Relaxed structures: NaCaSb

Superlattices of NaCaSb and NaSrSb were built with (001) interfaces. Each has n planes of Ca and then n of Sr, and n was varied. Each stands free: its atoms and lattice relaxed, so the two kinds of layer share one in-plane lattice. The two pure crystals are given unstrained, in the same structure.

NaCaSb (F-43m), relaxed in WC (GPAW):
{"group": "F-43m", "cell": {"a": 7.309}, "sites": [["Ca", "4b", 0, 0, 0.5], ["Na", "4a", 0, 0, 0], ["Sb", "4c", 0.25, 0.25, 0.25]]}

NaCaSb (F-43m), relaxed in r2SCAN+D3(BJ) (GPAW):
{"group": "F-43m", "cell": {"a": 7.315}, "sites": [["Ca", "4b", 0, 0, 0.5], ["Na", "4a", 0, 0, 0], ["Sb", "4c", 0.25, 0.25, 0.25]]}

Na2SrCaSb2 (P-4m2), 1 + 1 superlattice, relaxed in PBEsol (VASP):
{"group": "P-4m2", "cell": {"a": 5.261, "c": 7.435}, "sites": [["Ca", "1d", 0, 0, 0.5], ["Na", "1a", 0, 0, 0], ["Na", "1c", 0.5, 0.5, 0.5], ["Sb", "2g", 0, 0.5, 0.7399], ["Sr", "1b", 0.5, 0.5, 0]]}

Na2SrCaSb2 (P-4m2), 1 + 1 superlattice, relaxed in r2SCAN (VASP):
{"group": "P-4m2", "cell": {"a": 5.306, "c": 7.501}, "sites": [["Ca", "1d", 0, 0, 0.5], ["Na", "1a", 0, 0, 0], ["Na", "1c", 0.5, 0.5, 0.5], ["Sb", "2g", 0, 0.5, 0.7398], ["Sr", "1b", 0.5, 0.5, 0]]}

Na2SrCaSb2 (P-4m2), 1 + 1 superlattice, relaxed in WC (GPAW):
{"group": "P-4m2", "cell": {"a": 5.261, "c": 7.436}, "sites": [["Ca", "1d", 0, 0, 0.5], ["Na", "1a", 0, 0, 0], ["Na", "1c", 0.5, 0.5, 0.5], ["Sb", "2g", 0, 0.5, 0.7398], ["Sr", "1b", 0.5, 0.5, 0]]}

Na2SrCaSb2 (P-4m2), 1 + 1 superlattice, relaxed in r2SCAN+D3(BJ) (GPAW):
{"group": "P-4m2", "cell": {"a": 5.27, "c": 7.451}, "sites": [["Ca", "1d", 0, 0, 0.5], ["Na", "1a", 0, 0, 0], ["Na", "1c", 0.5, 0.5, 0.5], ["Sb", "2g", 0, 0.5, 0.7397], ["Sr", "1b", 0.5, 0.5, 0]]}

Na2SrCaSb2 (P-4m2), 2 + 2 superlattice, relaxed in HSE06 (VASP):
{"group": "P-4m2", "cell": {"a": 5.308, "c": 15.008}, "sites": [["Ca", "2g", 0, 0.5, 0.1219], ["Na", "2g", 0, 0.5, 0.3712], ["Na", "2g", 0, 0.5, 0.8789], ["Sb", "1b", 0.5, 0.5, 0], ["Sb", "1c", 0.5, 0.5, 0.5], ["Sb", "2e", 0, 0, 0.2417], ["Sr", "2g", 0, 0.5, 0.6283]]}

Na2SrCaSb2 (P-4m2), 2 + 2 superlattice, relaxed in PBEsol (VASP):
{"group": "P-4m2", "cell": {"a": 5.26, "c": 14.878}, "sites": [["Ca", "2g", 0, 0.5, 0.1219], ["Na", "2g", 0, 0.5, 0.3709], ["Na", "2g", 0, 0.5, 0.8791], ["Sb", "1b", 0.5, 0.5, 0], ["Sb", "1c", 0.5, 0.5, 0.5], ["Sb", "2e", 0, 0, 0.2414], ["Sr", "2g", 0, 0.5, 0.6283]]}

Na2SrCaSb2 (P-4m2), 2 + 2 superlattice, relaxed in r2SCAN (VASP):
{"group": "P-4m2", "cell": {"a": 5.305, "c": 15.006}, "sites": [["Ca", "2g", 0, 0.5, 0.1218], ["Na", "2g", 0, 0.5, 0.3708], ["Na", "2g", 0, 0.5, 0.8792], ["Sb", "1b", 0.5, 0.5, 0], ["Sb", "1c", 0.5, 0.5, 0.5], ["Sb", "2e", 0, 0, 0.2413], ["Sr", "2g", 0, 0.5, 0.6284]]}

Na2SrCaSb2 (P-4m2), 3 + 3 superlattice, relaxed in HSE06 (VASP):
{"group": "P-4m2", "cell": {"a": 5.308, "c": 22.516}, "sites": [["Ca", "1b", 0.5, 0.5, 0], ["Ca", "2e", 0, 0, 0.1621], ["Na", "1a", 0, 0, 0], ["Na", "1c", 0.5, 0.5, 0.5], ["Na", "2e", 0, 0, 0.3283], ["Na", "2f", 0.5, 0.5, 0.1617], ["Sb", "2g", 0, 0.5, 0.242], ["Sb", "2g", 0, 0.5, 0.5857], ["Sb", "2g", 0, 0.5, 0.919], ["Sr", "1d", 0, 0, 0.5], ["Sr", "2f", 0.5, 0.5, 0.3287]]}

Na2SrCaSb2 (P-4m2), 3 + 3 superlattice, relaxed in PBEsol (VASP):
{"group": "P-4m2", "cell": {"a": 5.261, "c": 22.299}, "sites": [["Ca", "1b", 0.5, 0.5, 0], ["Ca", "2e", 0, 0, 0.1621], ["Na", "1a", 0, 0, 0], ["Na", "1c", 0.5, 0.5, 0.5], ["Na", "2e", 0, 0, 0.3282], ["Na", "2f", 0.5, 0.5, 0.1616], ["Sb", "2g", 0, 0.5, 0.2418], ["Sb", "2g", 0, 0.5, 0.5857], ["Sb", "2g", 0, 0.5, 0.9191], ["Sr", "1d", 0, 0, 0.5], ["Sr", "2f", 0.5, 0.5, 0.3287]]}

Na2SrCaSb2 (P-4m2), 3 + 3 superlattice, relaxed in r2SCAN (VASP):
{"group": "P-4m2", "cell": {"a": 5.307, "c": 22.498}, "sites": [["Ca", "1b", 0.5, 0.5, 0], ["Ca", "2e", 0, 0, 0.1621], ["Na", "1a", 0, 0, 0], ["Na", "1c", 0.5, 0.5, 0.5], ["Na", "2e", 0, 0, 0.3283], ["Na", "2f", 0.5, 0.5, 0.1614], ["Sb", "2g", 0, 0.5, 0.2418], ["Sb", "2g", 0, 0.5, 0.5858], ["Sb", "2g", 0, 0.5, 0.9191], ["Sr", "1d", 0, 0, 0.5], ["Sr", "2f", 0.5, 0.5, 0.3286]]}

Na2SrCaSb2 (P-4m2), 4 + 4 superlattice, relaxed in HSE06 (VASP):
{"group": "P-4m2", "cell": {"a": 5.308, "c": 30.016}, "sites": [["Ca", "2g", 0, 0.5, 0.1825], ["Ca", "2g", 0, 0.5, 0.9393], ["Na", "2g", 0, 0.5, 0.0609], ["Na", "2g", 0, 0.5, 0.3072], ["Na", "2g", 0, 0.5, 0.5641], ["Na", "2g", 0, 0.5, 0.8178], ["Sb", "1a", 0, 0, 0], ["Sb", "1d", 0, 0, 0.5], ["Sb", "2e", 0, 0, 0.2424], ["Sb", "2f", 0.5, 0.5, 0.1216], ["Sb", "2f", 0.5, 0.5, 0.3715], ["Sr", "2g", 0, 0.5, 0.4357], ["Sr", "2g", 0, 0.5, 0.6926]]}

Na2SrCaSb2 (P-4m2), 4 + 4 superlattice, relaxed in PBEsol (VASP):
{"group": "P-4m2", "cell": {"a": 5.261, "c": 29.737}, "sites": [["Ca", "2g", 0, 0.5, 0.1823], ["Ca", "2g", 0, 0.5, 0.9393], ["Na", "2g", 0, 0.5, 0.0608], ["Na", "2g", 0, 0.5, 0.3069], ["Na", "2g", 0, 0.5, 0.5643], ["Na", "2g", 0, 0.5, 0.8181], ["Sb", "1a", 0, 0, 0], ["Sb", "1d", 0, 0, 0.5], ["Sb", "2e", 0, 0, 0.2421], ["Sb", "2f", 0.5, 0.5, 0.1214], ["Sb", "2f", 0.5, 0.5, 0.3714], ["Sr", "2g", 0, 0.5, 0.4357], ["Sr", "2g", 0, 0.5, 0.6928]]}

Na2SrCaSb2 (P-4m2), 4 + 4 superlattice, relaxed in r2SCAN (VASP):
{"group": "P-4m2", "cell": {"a": 5.306, "c": 29.996}, "sites": [["Ca", "2g", 0, 0.5, 0.1821], ["Ca", "2g", 0, 0.5, 0.9394], ["Na", "2g", 0, 0.5, 0.0606], ["Na", "2g", 0, 0.5, 0.3066], ["Na", "2g", 0, 0.5, 0.5644], ["Na", "2g", 0, 0.5, 0.8184], ["Sb", "1a", 0, 0, 0], ["Sb", "1d", 0, 0, 0.5], ["Sb", "2e", 0, 0, 0.2418], ["Sb", "2f", 0.5, 0.5, 0.1213], ["Sb", "2f", 0.5, 0.5, 0.3712], ["Sr", "2g", 0, 0.5, 0.4356], ["Sr", "2g", 0, 0.5, 0.693]]}

NaSrSb (F-43m), relaxed in HSE06 (VASP):
{"group": "F-43m", "cell": {"a": 7.634}, "sites": [["Na", "4a", 0, 0, 0], ["Sb", "4c", 0.25, 0.25, 0.25], ["Sr", "4b", 0, 0, 0.5]]}

NaSrSb (F-43m), relaxed in PBEsol (VASP):
{"group": "F-43m", "cell": {"a": 7.567}, "sites": [["Na", "4a", 0, 0, 0], ["Sb", "4c", 0.25, 0.25, 0.25], ["Sr", "4b", 0, 0, 0.5]]}

NaSrSb (F-43m), relaxed in WC (GPAW):
{"group": "F-43m", "cell": {"a": 7.568}, "sites": [["Na", "4a", 0, 0, 0], ["Sb", "4c", 0.25, 0.25, 0.25], ["Sr", "4b", 0, 0, 0.5]]}

NaSrSb (F-43m), relaxed in r2SCAN+D3(BJ) (GPAW):
{"group": "F-43m", "cell": {"a": 7.589}, "sites": [["Na", "4a", 0, 0, 0], ["Sb", "4c", 0.25, 0.25, 0.25], ["Sr", "4b", 0, 0, 0.5]]}
